Relaxed structures: Pm-3m SrTiO3(110) on P63/mmc InGaO3(11-20)

3 cells of SrTiO3(110) on 1 of InGaO3(11-20), with [1-10] along [1-100]; the film is strained by +4.2% and +2.7% in the plane and −1.9% along its normal. The learned potential PET-MAD placed the film on the substrate, for up to three pairs of terminations. DFT then relaxed up to 6 Å on each side of the interface, with the rest of the substrate held and the rest of the film rigid, and the same atoms of each slab alone.

The strained slab of Pm-3m SrTiO3(110) alone (63 O, 21 Sr and 21 Ti atoms), relaxed in r2SCAN+rVV10:
105
Lattice="5.753 0 0 0 12.0271 0 0 0 32" pbc="T T F"
O 0.964 0.88 6.851
O 0.964 4.889 6.851
O 0.964 8.898 6.851
Ti 5.341 0.883 7.906
Sr 2.246 2.892 7.865
O 4.927 2.879 7.872
Ti 5.341 4.892 7.906
Sr 2.246 6.901 7.866
O 4.927 6.888 7.872
Ti 5.341 8.901 7.906
Sr 2.246 10.909 7.866
O 4.928 10.897 7.873
O 3.325 0.872 9.013
O 3.325 4.881 9.014
O 3.325 8.89 9.013
O 0.531 0.873 9.439
O 0.531 4.881 9.439
O 0.531 8.889 9.439
Ti 2.289 0.948 10.558
O 2.175 2.851 10.572
Sr 5.159 2.897 10.625
Ti 2.289 4.957 10.558
O 2.175 6.86 10.572
Sr 5.158 6.906 10.625
Ti 2.289 8.966 10.558
O 2.174 10.869 10.571
Sr 5.16 10.915 10.625
O 3.704 0.871 11.843
O 3.704 4.88 11.843
O 3.705 8.889 11.842
O 0.809 0.866 11.998
O 0.809 4.875 11.998
O 0.809 8.884 11.998
Ti 5.133 0.878 13.282
Sr 2.257 2.883 13.282
O 5.133 2.883 13.282
Ti 5.133 4.887 13.282
Sr 2.257 6.892 13.282
O 5.133 6.892 13.282
Ti 5.133 8.896 13.282
Sr 2.257 10.901 13.282
O 5.133 10.901 13.282
O 0.819 0.878 14.636
O 3.695 0.878 14.636
O 0.819 4.887 14.636
O 3.695 4.887 14.636
O 0.819 8.896 14.636
O 3.695 8.896 14.636
Ti 2.257 0.878 15.989
O 2.257 2.883 15.989
Sr 5.133 2.883 15.989
Ti 2.257 4.887 15.989
O 2.257 6.892 15.989
Sr 5.133 6.892 15.989
Ti 2.257 8.896 15.989
O 2.257 10.901 15.989
Sr 5.133 10.901 15.989
O 0.819 0.878 17.343
O 3.695 0.878 17.343
O 0.819 4.887 17.343
O 3.695 4.887 17.343
O 0.819 8.896 17.343
O 3.695 8.896 17.343
Ti 5.133 0.878 18.696
Sr 2.257 2.883 18.696
O 5.133 2.883 18.696
Ti 5.133 4.887 18.696
Sr 2.257 6.892 18.696
O 5.133 6.892 18.696
Ti 5.133 8.896 18.696
Sr 2.257 10.901 18.696
O 5.133 10.901 18.696
O 0.819 0.878 20.05
O 3.695 0.878 20.05
O 0.819 4.887 20.05
O 3.695 4.887 20.05
O 0.819 8.896 20.05
O 3.695 8.896 20.05
Ti 2.331 0.799 21.411
O 2.232 2.91 21.401
Sr 5.209 2.857 21.373
Ti 2.331 4.808 21.411
O 2.232 6.919 21.401
Sr 5.209 6.866 21.373
Ti 2.331 8.817 21.411
O 2.232 10.928 21.401
Sr 5.209 10.875 21.373
O 0.607 0.875 22.584
O 0.607 4.884 22.584
O 0.607 8.893 22.584
O 3.412 0.885 22.923
O 3.412 4.894 22.923
O 3.412 8.903 22.923
Ti 5.432 0.854 24.119
Sr 2.34 2.865 24.104
Ti 5.432 4.863 24.119
Sr 2.34 6.875 24.104
Ti 5.432 8.873 24.119
Sr 2.34 10.883 24.104
O 4.986 2.892 24.167
O 4.986 6.901 24.167
O 4.986 10.91 24.167
O 1.067 0.869 25.157
O 1.067 4.878 25.157
O 1.067 8.887 25.157
